Relaxed surfaces of MoCd7Sn15AlMg8As32 (P-4)

Miller indices refer to the conventional cell with roughly a = 12.1 Å, c = 11.9 Å. A slab's termination, or an adsorbate's site, needn't be the most stable one. Unless it was free, the lattice is the bulk crystal's, which may come from another functional.

A (110) slab (2 Al, 64 As, 14 Cd, 16 Mg, 2 Mo and 30 Sn atoms, net moment 2 μB), relaxed in r2SCAN+rVV10 with the first 62 atoms held:
128
Lattice="11.8978 0 0 0 17.148 0 0 0 29.7048" pbc="T T F"
As 1.401 2.016 11.645
As 7.428 2.14 11.62
As 1.512 6.386 11.63
Cd 5.988 12.786 11.637
Mo 0 0 11.652
Sn 5.949 0 11.652
Sn 11.863 4.281 11.654
Cd 5.988 4.362 11.668
As 7.374 6.58 11.654
Cd 0 8.574 11.652
Al 5.949 8.574 11.652
As 7.374 10.568 11.651
As 1.512 10.762 11.675
Sn 11.863 12.867 11.651
As 7.428 15.008 11.685
As 1.401 15.132 11.66
As 4.523 8.576 13.646
As 10.497 0.007 13.668
As 4.469 0.032 13.793
Mg 2.947 2.124 13.808
Sn 8.898 2.162 13.762
As 4.424 4.274 13.799
As 10.376 4.3 13.788
Mg 8.875 6.429 13.751
Sn 3.014 6.475 13.769
As 10.386 8.551 13.841
Mg 3.023 10.672 13.797
Sn 8.884 10.691 13.751
As 10.375 12.836 13.783
As 4.448 12.858 13.797
Sn 3 15.039 13.815
Mg 8.95 14.992 13.777
Sn 0.035 -0.001 15.933
As 7.45 2.144 15.943
Cd 0.008 4.287 15.939
Sn 5.934 4.287 15.939
As 1.523 6.443 15.914
As 7.45 6.43 15.936
Sn 0.035 8.575 15.946
Cd 5.91 8.59 15.864
As 1.521 10.71 15.927
Sn 5.964 12.861 15.939
Cd 11.889 12.861 15.939
As 7.474 15.001 15.927
As 1.523 2.131 15.965
As 7.474 10.721 15.952
As 1.521 15.012 15.952
Cd 5.91 17.132 16.015
As 10.386 0.023 18.038
Sn 3.014 2.099 18.11
Mg 8.875 2.145 18.128
As 4.424 4.3 18.079
As 10.376 4.274 18.091
Mg 2.947 6.45 18.07
Sn 8.898 6.412 18.117
As 4.469 8.542 18.086
Sn 3 10.683 18.064
Mg 8.95 10.73 18.102
As 4.448 12.864 18.082
As 10.375 12.886 18.096
Mg 3.023 15.05 18.082
Sn 8.884 15.031 18.128
As 1.686 15.089 6.949
As 7.697 2.238 7.031
As 1.689 6.537 6.973
As 7.575 10.816 7.032
As 1.676 2.133 7.202
As 1.698 10.677 7.231
As 7.59 6.415 7.251
As 7.658 14.983 7.252
Cd 6.43 0.122 7.824
Cd 0.44 4.429 7.824
Sn 0.409 8.501 7.836
Cd 0.462 12.951 7.815
Sn 0.386 17.076 7.76
Sn 6.387 4.2 7.892
Cd 6.311 8.689 7.881
Sn 6.334 12.808 7.883
Mg 2.889 6.526 9.343
Mg 2.806 15.088 9.335
Sn 2.986 2.114 9.446
Mg 8.856 2.185 9.406
Mg 8.748 10.769 9.42
As 4.372 4.344 9.511
As 10.36 4.3 9.53
Sn 8.884 6.471 9.532
As 10.33 8.664 9.485
Sn 3.005 10.69 9.505
As 10.371 12.832 9.522
As 4.339 12.958 9.525
Sn 8.92 14.997 9.542
As 4.447 17.102 9.518
As 10.445 0.048 9.699
As 4.469 8.555 9.698
As 10.477 8.553 18.175
As 4.55 0.006 18.258
As 1.506 2.153 20.238
Sn 11.871 4.269 20.249
As 1.412 6.542 20.248
Mo 0.041 8.608 20.193
Sn 5.975 8.663 20.238
As 1.423 10.676 20.207
As 7.425 10.828 20.189
As 1.479 15.031 20.209
As 7.364 15.144 20.229
Al 5.951 0.013 20.301
As 7.325 2.076 20.251
As 7.407 6.462 20.252
Sn 11.815 12.909 20.289
Cd 11.764 0.026 20.363
Cd 5.858 4.288 20.352
Cd 5.849 12.969 20.404
Mg 9.419 6.334 21.844
Sn 9.31 1.965 21.886
Sn 3.469 6.36 21.946
Sn 3.459 14.95 21.909
Mg 3.44 2.151 21.963
Mg 3.344 10.779 21.984
Mg 9.259 15.063 21.973
Sn 9.143 10.684 22.176
As 10.788 8.551 22.253
As 4.753 17.095 22.45
As 10.628 4.141 22.537
As 4.681 8.572 22.515
As 10.593 12.837 22.56
As 10.589 0.001 22.77
As 4.637 4.322 22.767
As 4.589 12.883 22.777

A (110) slab (2 Al, 64 As, 14 Cd, 16 Mg, 2 Mo and 30 Sn atoms, net moment 4 μB), relaxed in r2SCAN+rVV10 with the first 78 atoms held:
128
Lattice="11.8978 0 0 0 17.148 0 0 0 31.9228" pbc="T T F"
Mg 3.023 2.098 11.623
Sn 8.884 2.117 11.577
As 4.448 4.284 11.623
As 10.375 4.262 11.609
Mg 8.95 6.418 11.603
Sn 3 6.465 11.641
As 4.469 8.606 11.619
Mg 2.947 10.698 11.634
Sn 8.898 10.736 11.587
As 4.424 12.848 11.625
As 10.376 12.874 11.614
Sn 3.014 15.049 11.595
Mg 8.875 15.003 11.577
As 10.386 17.125 11.667
Cd 5.91 0.016 13.69
As 1.523 15.017 13.74
Sn 0.035 0.001 13.771
As 1.521 2.136 13.753
As 7.474 2.147 13.778
Sn 5.964 4.287 13.765
Cd 11.889 4.287 13.765
As 1.521 6.438 13.778
As 7.474 6.427 13.753
Sn 0.035 8.573 13.759
Cd 5.91 8.558 13.841
As 1.523 10.705 13.791
As 7.45 10.718 13.769
Cd 0.008 12.861 13.765
Sn 5.934 12.861 13.765
As 7.45 15.004 13.762
Sn 3 2.109 15.89
Mg 8.95 2.156 15.928
As 4.448 4.29 15.908
As 10.375 4.312 15.922
Mg 3.023 6.476 15.908
As 10.386 8.597 15.864
Sn 3.014 10.673 15.936
As 10.376 12.848 15.917
As 4.424 12.874 15.905
Mg 2.947 15.024 15.896
Sn 8.898 14.986 15.943
As 4.469 17.116 15.912
Sn 8.884 6.457 15.954
Mg 8.875 10.719 15.954
As 10.497 17.141 16.037
As 4.523 8.572 16.059
As 1.401 2.016 18.045
As 7.428 2.14 18.02
As 1.512 6.386 18.03
Cd 5.988 12.786 18.037
Mo 0 0 18.052
Sn 5.949 0 18.052
Sn 11.863 4.281 18.053
Cd 5.988 4.362 18.068
As 7.374 6.58 18.054
Cd 0 8.574 18.052
Al 5.949 8.574 18.052
As 7.374 10.568 18.051
As 1.512 10.762 18.075
Sn 11.863 12.867 18.051
As 7.428 15.008 18.085
As 1.401 15.132 18.06
As 4.523 8.576 20.046
As 10.497 0.007 20.068
As 4.469 0.032 20.193
Mg 2.947 2.124 20.208
Sn 8.898 2.162 20.161
As 4.424 4.274 20.199
As 10.376 4.3 20.188
Mg 8.875 6.429 20.151
Sn 3.014 6.475 20.169
As 10.386 8.551 20.241
Mg 3.023 10.672 20.197
Sn 8.884 10.691 20.151
As 10.375 12.836 20.183
As 4.448 12.858 20.197
Sn 3 15.039 20.215
Mg 8.95 14.992 20.177
As 10.903 0.059 7.044
As 10.707 4.328 7.249
As 10.739 13 7.194
As 10.826 8.532 7.469
Mg 9.543 2.068 7.835
Sn 9.59 15.247 7.769
Sn 9.417 6.397 8.002
Mg 9.588 10.835 8.046
Sn 5.537 8.615 9.134
As 1.809 2.222 9.287
As 1.777 14.986 9.323
As 7.465 15.1 9.301
As 7.442 2.003 9.366
As 7.436 10.562 9.414
Cd 0.245 0.084 9.526
Sn 0.131 4.152 9.539
As 1.504 6.498 9.471
As 7.368 6.61 9.503
Sn 0.061 13.033 9.509
Mo 0.091 8.519 9.559
As 1.188 10.571 9.662
Cd 6.332 4.297 9.849
Cd 6.345 12.846 9.875
Al 6.353 17.091 9.948
As 4.527 0.009 11.459
As 10.472 8.565 11.544
Cd 0.394 12.847 21.947
Cd 0.398 4.242 21.962
As 7.265 6.547 22.181
As 7.332 15.166 22.181
Sn 6.04 4.262 22.297
Sn 6.073 12.882 22.299
As 1.486 15.145 22.348
As 1.488 1.968 22.373
As 1.574 6.501 22.385
Sn 11.851 8.579 22.413
Cd 5.908 8.838 22.393
As 1.588 10.63 22.416
Cd 5.961 0.261 22.547
As 7.735 2.251 22.492
As 7.695 10.839 22.463
Sn 11.598 17.122 22.605
Sn 3.495 2.018 24.022
Mg 3.624 6.504 23.988
Mg 3.503 15.068 23.985
Sn 3.604 10.61 24.079
As 4.748 4.207 24.576
As 4.772 12.856 24.578
As 4.684 0.021 24.916
As 4.811 8.606 24.897

A (101) slab (2 Al, 64 As, 14 Cd, 16 Mg, 2 Mo and 30 Sn atoms, net moment 2 μB), relaxed in r2SCAN+rVV10 with the first 64 atoms held:
128
Lattice="12.1255 0 0 0 16.9878 0 0 0 29.5424" pbc="T T F"
Cd 9.03 6.011 11.523
As 4.652 8.165 11.461
Mg 9.063 10.245 11.523
As 10.695 16.634 11.452
Sn 3.02 1.752 11.625
Sn 9.105 1.806 11.572
As 4.55 3.876 11.569
As 10.635 3.905 11.572
Cd 3.074 6.082 11.563
As 10.608 8.144 11.589
Mg 3.062 10.198 11.569
As 4.499 12.373 11.552
As 10.595 12.352 11.558
Sn 3.028 14.53 11.602
Sn 9.099 14.48 11.553
As 4.55 16.639 11.615
Sn 6.05 8.1 13.64
As 1.491 1.712 13.724
As 7.576 1.71 13.695
Sn 0 3.845 13.704
Sn 6.063 3.855 13.714
As 1.536 5.945 13.716
As 7.585 5.986 13.739
Sn 0.038 8.066 13.693
As 1.53 10.193 13.677
As 7.626 10.187 13.697
Cd 0 12.344 13.71
Cd 6.063 12.338 13.704
As 1.542 14.481 13.735
As 7.594 14.513 13.688
Mg 0.022 16.57 13.681
Mg 6.03 16.597 13.76
Cd 3.096 1.623 15.828
As 4.54 3.839 15.846
As 10.589 3.817 15.804
Mg 3.027 5.963 15.83
As 4.556 8.045 15.782
Sn 3.026 10.148 15.804
As 10.583 12.33 15.846
Sn 3.082 14.458 15.846
As 10.621 16.523 15.795
Cd 9.052 1.662 15.9
Mg 9.099 5.931 15.862
As 10.705 8.051 15.948
Sn 9.098 10.195 15.855
As 4.531 12.281 15.878
Sn 9.043 14.44 15.864
As 4.654 16.514 15.944
Sn 12.088 3.754 17.924
As 7.57 5.843 17.943
Mo 0 8.011 17.95
Cd 6.063 8.005 17.944
Mg 12.103 12.236 17.934
As 1.504 14.35 17.927
As 7.471 14.5 17.921
Sn 0 16.495 17.939
Al 6.063 16.505 17.95
As 7.474 1.521 17.981
As 1.517 1.648 17.962
Sn 6.075 3.7 17.957
As 1.42 6.009 17.952
As 1.431 10.006 17.955
As 7.575 10.169 17.964
Mg 6.096 12.314 17.963
As 4.754 16.742 6.928
As 10.947 12.372 7.01
As 4.622 3.99 7.135
As 10.657 4.004 7.081
As 4.814 12.53 7.077
As 10.749 8.129 7.214
As 4.807 8.129 7.277
As 10.998 16.626 7.387
Sn 9.34 1.767 7.526
Cd 3.509 10.382 7.735
Mg 3.462 14.621 7.712
Sn 3.527 1.747 7.755
Cd 9.434 10.395 7.815
Mg 9.591 14.372 7.803
Sn 3.418 6.123 7.959
Sn 9.401 6.057 7.957
Mg 12.006 3.837 9.337
Sn 12.029 12.391 9.332
Cd 5.967 16.659 9.343
As 1.498 1.726 9.44
Mg 6.076 3.895 9.403
Sn 0.002 8.222 9.433
Al 6.053 8.238 9.421
Sn 5.998 12.395 9.353
As 7.563 14.525 9.42
As 1.425 14.637 9.439
As 7.6 1.794 9.468
As 1.391 5.979 9.5
As 7.37 6.141 9.471
As 7.457 10.225 9.493
As 1.532 10.323 9.477
Mo 0.025 16.703 9.451
As 10.701 7.917 19.909
As 4.562 16.526 19.912
As 4.465 12.242 20.008
As 10.551 12.281 20.018
Mg 8.951 1.64 20.149
As 4.499 3.734 20.07
As 10.591 3.695 20.064
Sn 9.035 5.803 20.13
As 4.555 7.956 20.124
Sn 3.027 10.044 20.143
Sn 9.126 10.072 20.079
Cd 8.957 14.407 20.109
As 10.568 16.518 20.05
Mg 2.957 1.61 20.207
Sn 2.966 5.869 20.228
Cd 2.984 14.442 20.168
Sn 6.417 12.232 21.676
Sn 0.358 12.251 21.68
Sn 0.413 16.539 21.724
Sn 6.433 16.556 21.661
Cd 0.489 3.702 21.782
Cd 6.573 3.745 21.757
Mg 0.454 7.885 21.772
Mg 6.521 7.907 21.817
As 1.67 10.153 22.388
As 7.8 10.162 22.35
As 7.76 1.501 22.527
As 1.809 5.842 22.507
As 7.956 5.875 22.451
As 1.574 14.347 22.513
As 7.602 14.364 22.482
As 1.715 1.497 22.562

A (111) slab (2 Al, 64 As, 14 Cd, 16 Mg, 2 Mo and 30 Sn atoms, net moment 6.5 μB), relaxed in r2SCAN+rVV10 with the first 64 atoms held:
128
Lattice="16.9878 0 0 8.3329 14.8036 0 0 0 26.047" pbc="T T F"
Sn 8.566 2.556 10.714
Mg 6.421 6.238 10.709
Cd 10.655 6.211 10.69
Mg 12.763 9.923 10.748
Sn 21.245 9.916 10.731
Cd 4.327 2.53 10.774
Sn 12.811 2.524 10.782
Mg 17.057 2.471 10.801
Sn 14.86 6.245 10.773
Sn 19.173 6.251 10.754
Sn 8.504 9.938 10.765
Mo 16.988 9.932 10.774
Sn 14.851 13.641 10.753
Mg 19.036 13.627 10.774
Sn 10.54 13.663 10.819
Cd 23.376 13.685 10.812
As 8.621 0.103 11.612
As 2.153 3.793 11.639
As 14.956 3.774 11.634
As 4.313 7.473 11.617
As 8.522 7.466 11.649
As 17.02 7.616 11.587
As 14.993 11.1 11.599
As 18.99 11.094 11.59
As 10.649 11.177 11.618
As 4.385 0.028 11.676
As 12.827 0.054 11.655
As 6.479 3.814 11.665
As 10.679 3.757 11.676
As 12.761 7.498 11.65
As 6.363 11.168 11.654
As 0.152 0.091 11.801
Cd 8.661 0.098 14.247
Mg 17.084 7.527 14.246
Al 0.161 0.094 14.252
Mg 4.352 0.114 14.281
Sn 12.966 0.1 14.265
Sn 2.225 3.732 14.253
Cd 15.004 3.718 14.287
Sn 6.471 3.782 14.277
Mg 10.735 3.779 14.283
Cd 4.322 7.492 14.257
Sn 8.6 7.533 14.265
Sn 12.821 7.496 14.252
Mg 6.468 11.229 14.26
Cd 10.584 11.241 14.262
Sn 14.913 11.162 14.282
Sn 19.124 11.182 14.267
As 2.166 1.265 15.036
As 15.145 1.232 15.086
As 6.497 1.325 15.131
As 10.823 1.332 15.111
As 4.336 5.003 15.122
As 12.849 5.033 15.09
As 17.13 5.064 15.102
As 10.721 8.748 15.143
As 14.954 8.705 15.123
As 6.473 8.765 15.108
As 12.79 12.447 15.114
As 21.281 12.416 15.07
As 8.501 12.593 15.084
As 19.173 8.741 15.163
As 17.014 12.421 15.151
As 8.615 5.045 15.275
Sn 4.222 4.967 6.772
Sn 10.546 8.718 6.783
Sn 21.072 12.362 6.803
Sn 16.929 12.35 6.937
Sn 14.837 8.736 6.961
Sn 2.204 1.254 7.16
Sn 14.893 1.187 7.275
Mg 12.658 5.053 7.846
Cd 10.64 1.089 7.871
Mg 6.31 1.328 7.854
Cd 16.986 4.922 7.882
Al 8.49 5.052 7.897
Cd 6.371 8.564 7.861
Cd 12.701 12.187 7.881
Mg 8.303 12.421 7.854
As 10.483 6.306 8.005
Mg 18.987 8.73 7.987
As 12.803 2.516 8.141
As 8.522 2.629 8.08
As 4.174 2.652 8.113
As 6.334 6.003 8.091
As 19.218 6.201 8.133
As 8.563 9.904 8.15
As 21.189 9.998 8.103
As 14.877 13.597 8.131
As 23.048 13.571 8.141
As 17.033 2.355 8.168
As 14.84 6.338 8.153
As 12.661 9.645 8.17
As 19.021 13.367 8.195
As 10.533 13.634 8.176
As 16.772 10.031 8.388
Cd 2.367 1.16 17.71
Sn 6.446 1.318 17.745
Sn 10.997 1.43 17.716
Mg 14.912 1.557 17.709
Sn 12.971 5.002 17.7
Sn 17.156 5.192 17.745
Sn 6.58 8.931 17.724
Sn 8.673 12.46 17.686
Mo 8.632 5.073 17.756
Mg 4.302 5.223 17.772
Cd 15.074 8.606 17.831
Sn 19.331 8.756 17.791
Mg 10.535 8.902 17.786
Cd 21.398 12.278 17.797
Sn 12.845 12.548 17.759
Mg 16.906 12.639 17.818
As 10.599 6.235 18.191
As 17.214 2.635 18.313
As 8.678 2.75 18.26
As 6.713 6.294 18.278
As 23.499 13.803 18.286
As 4.382 2.693 18.421
As 12.854 9.997 18.351
As 17.169 10.085 18.382
As 19.213 13.732 18.382
As 12.88 2.712 18.911
As 14.986 6.198 18.889
As 19.202 6.382 18.861
As 21.426 9.877 18.9
As 8.541 10.142 18.897
As 10.712 13.604 18.865
As 14.843 13.801 18.916

A (111) slab (2 Al, 64 As, 14 Cd, 16 Mg, 2 Mo and 30 Sn atoms, net moment 5.9 μB), relaxed in r2SCAN+rVV10 with the first 64 atoms held:
128
Lattice="16.9878 0 0 8.3329 14.8036 0 0 0 26.047" pbc="T T F"
Sn 8.566 2.556 10.714
Mg 6.421 6.238 10.709
Cd 10.655 6.211 10.69
Mg 12.763 9.923 10.748
Sn 21.245 9.916 10.731
Cd 4.327 2.53 10.774
Sn 12.811 2.524 10.782
Mg 17.057 2.471 10.801
Sn 14.86 6.245 10.773
Sn 19.173 6.251 10.754
Sn 8.504 9.938 10.765
Mo 16.988 9.932 10.774
Sn 14.851 13.641 10.753
Mg 19.036 13.627 10.774
Sn 10.54 13.663 10.819
Cd 23.376 13.685 10.812
As 8.621 0.103 11.612
As 2.153 3.793 11.639
As 14.956 3.774 11.634
As 4.313 7.473 11.617
As 8.522 7.466 11.649
As 17.02 7.616 11.587
As 14.993 11.1 11.599
As 18.99 11.094 11.59
As 10.649 11.177 11.618
As 4.385 0.028 11.676
As 12.827 0.054 11.655
As 6.479 3.814 11.665
As 10.679 3.757 11.676
As 12.761 7.498 11.65
As 6.363 11.168 11.654
As 0.152 0.091 11.801
Cd 8.661 0.098 14.247
Mg 17.084 7.527 14.246
Al 0.161 0.094 14.252
Mg 4.352 0.114 14.281
Sn 12.966 0.1 14.265
Sn 2.225 3.732 14.253
Cd 15.004 3.718 14.287
Sn 6.471 3.782 14.277
Mg 10.735 3.779 14.283
Cd 4.322 7.492 14.257
Sn 8.6 7.533 14.265
Sn 12.821 7.496 14.252
Mg 6.468 11.229 14.26
Cd 10.584 11.241 14.262
Sn 14.913 11.162 14.282
Sn 19.124 11.182 14.267
As 2.166 1.265 15.036
As 15.145 1.232 15.086
As 6.497 1.325 15.131
As 10.823 1.332 15.111
As 4.336 5.003 15.122
As 12.849 5.033 15.09
As 17.13 5.064 15.102
As 10.721 8.748 15.143
As 14.954 8.705 15.123
As 6.473 8.765 15.108
As 12.79 12.447 15.114
As 21.281 12.416 15.07
As 8.501 12.593 15.084
As 19.173 8.741 15.163
As 17.014 12.421 15.151
As 8.615 5.045 15.275
Sn 21.014 12.348 6.75
Sn 2.279 1.15 6.773
Sn 4.227 4.874 6.834
Sn 10.563 8.692 6.805
Sn 14.847 8.728 6.941
Sn 16.908 12.335 6.949
Cd 10.588 1.045 7.871
Sn 15.001 1.161 7.858
Mg 6.258 1.33 7.885
Cd 16.975 4.902 7.911
Al 8.488 5.034 7.901
Mg 12.689 5.042 7.861
Cd 6.358 8.547 7.853
Cd 12.664 12.177 7.9
Mg 8.415 12.397 7.854
As 10.497 6.264 8.002
Mg 18.999 8.712 7.982
As 17.215 2.339 8.137
As 12.782 2.477 8.12
As 4.072 2.567 8.13
As 8.502 2.612 8.076
As 6.334 5.988 8.091
As 19.222 6.178 8.129
As 8.559 9.874 8.146
As 21.191 10.003 8.1
As 23.093 13.477 8.077
As 14.86 13.587 8.132
As 14.851 6.334 8.154
As 12.679 9.628 8.172
As 19.015 13.335 8.207
As 10.56 13.69 8.192
As 16.777 10.009 8.386
Cd 2.372 1.172 17.719
Sn 6.454 1.314 17.745
Sn 11.003 1.429 17.718
Mg 14.912 1.544 17.709
Sn 12.976 4.999 17.7
Sn 17.16 5.191 17.746
Sn 6.579 8.933 17.726
Sn 8.672 12.452 17.687
Mo 8.637 5.073 17.756
Mg 4.31 5.229 17.776
Cd 15.083 8.604 17.838
Sn 19.335 8.756 17.793
Mg 10.545 8.901 17.785
Cd 21.406 12.274 17.8
Sn 12.848 12.538 17.76
Mg 16.91 12.639 17.821
As 10.604 6.233 18.191
As 17.211 2.635 18.278
As 8.684 2.749 18.256
As 6.72 6.296 18.276
As 12.865 9.988 18.341
As 23.503 13.794 18.291
As 4.392 2.697 18.406
As 17.174 10.086 18.376
As 19.217 13.73 18.374
As 10.716 13.605 18.842
As 12.884 2.711 18.912
As 14.99 6.196 18.886
As 19.205 6.381 18.857
As 21.426 9.874 18.901
As 8.546 10.135 18.894
As 14.845 13.797 18.915

A (120) slab (2 Al, 64 As, 14 Cd, 16 Mg, 2 Mo and 30 Sn atoms, net moment 2 μB), relaxed in r2SCAN+rVV10 with the first 40 atoms held:
128
Lattice="11.8978 0 0 0 27.1134 0 0 0 25.4264" pbc="T T F"
As 1.401 11.49 11.232
As 7.428 11.553 11.342
As 10.375 18.306 11.327
As 4.523 4.602 11.401
As 10.386 4.795 11.363
As 4.448 18.3 11.352
As 1.523 25.108 11.359
As 7.45 25.083 11.353
Cd 0 2.711 12.033
Al 5.949 2.711 12.033
Mg 2.947 9.472 12.019
Sn 8.898 9.528 12.04
Sn 5.964 16.268 12.033
Cd 11.889 16.268 12.033
Sn 8.898 23.008 12.026
Mg 2.947 23.064 12.047
As 10.386 0.628 12.704
As 4.523 0.821 12.665
As 1.523 7.428 12.707
As 7.45 7.453 12.713
As 4.448 14.236 12.714
As 10.375 14.23 12.739
As 7.428 20.983 12.724
As 1.401 21.046 12.835
Sn 3.014 5.383 13.355
Mg 8.875 5.38 13.404
Sn 11.863 12.198 13.383
Sn 3 18.972 13.427
Mg 8.95 18.994 13.371
Sn 0.035 25.752 13.392
Cd 5.91 25.834 13.38
Cd 5.988 12.21 13.465
As 7.374 3.343 13.924
As 4.469 23.711 14.037
As 1.512 3.382 14.116
As 4.424 10.16 14.056
As 10.376 10.179 14.076
As 1.521 16.936 14.078
As 7.474 16.957 14.059
As 10.497 23.601 14.1
As 7.928 24.124 7.482
As 11.141 4.249 7.556
Sn 2.461 8.111 7.582
As 1.321 10.63 7.686
Sn 11.42 15.428 7.836
Sn 3.621 21.078 7.882
As 9.511 25.979 8.114
As 7.442 19.41 8.248
As 7.218 6.204 8.279
Sn 11.297 1.665 8.425
As 3.851 12.804 8.388
Mg 8.582 21.73 8.391
As 1.018 5.805 8.493
As 1.387 19.792 8.494
As 4.35 26.201 8.514
Mg 8.263 8.478 8.753
As 7.568 11.115 8.837
Cd 6.17 0.825 8.866
As 10.753 13.002 8.929
Cd 6.009 14.086 8.896
Sn 9.217 17.61 9.023
Sn 8.964 4.541 9.196
Sn 5.079 10.663 9.19
Sn 6.043 24.265 9.287
Mo 11.736 10.953 9.379
Cd 11.356 24.954 9.642
Mg 2.65 4.195 9.727
Mg 2.563 17.837 9.661
As 3.998 8.436 9.824
As 1.319 15.623 9.843
As 1.543 1.941 9.887
As 10.521 8.875 10.025
As 4.442 22.305 10.039
As 10.495 22.4 10.044
As 7.599 15.667 10.068
As 7.69 2.337 10.212
Cd 6.179 20.216 10.422
Mg 8.959 27.083 10.482
Cd 5.988 6.676 10.568
Sn 0.021 6.713 10.73
Sn 2.823 13.664 10.661
Sn 0.009 20.304 10.661
Sn 3.082 27.096 10.659
Mg 8.957 13.551 10.752
Cd 11.802 8.057 14.67
Mo 11.874 21.6 14.739
Mg 3.132 1.403 14.777
Sn 9.065 1.583 14.772
Sn 5.939 8.203 14.798
Sn 8.978 14.933 14.801
Sn 5.935 21.72 14.809
Mg 3.088 14.966 14.912
As 1.717 26.329 15.348
As 1.582 12.86 15.374
As 7.749 26.512 15.387
As 4.373 6.103 15.517
As 7.615 12.839 15.459
As 4.599 19.5 15.461
As 10.505 19.71 15.467
As 10.073 6.301 15.605
Cd 5.547 3.621 15.765
Mg 8.523 24.102 15.785
Cd 5.596 16.933 15.876
Mg 8.86 10.653 16.132
Sn 3.021 10.776 16.135
Sn 3.048 24.155 16.131
Sn 0.114 4.521 16.187
Sn 0.026 17.46 16.173
Cd 0.111 0.706 16.604
As 1.238 22.237 16.699
Mg 2.079 6.623 16.764
Al 5.65 13.271 16.778
Sn 5.671 26.864 16.801
As 1.148 9.06 16.869
Cd 11.325 12.953 16.908
Mg 2.524 19.944 16.922
As 10.312 2.53 16.951
As 10.268 15.493 16.984
As 6.755 9.168 17.129
As 4.261 1.813 17.16
As 4.31 15.18 17.214
As 6.757 22.759 17.151
Sn 9.435 7.929 17.758
As 5.119 11.049 17.801
As 11.115 10.238 17.881
As 5.116 24.459 17.856
Sn 11.18 20.497 18.08
As 1.02 18.446 18.356
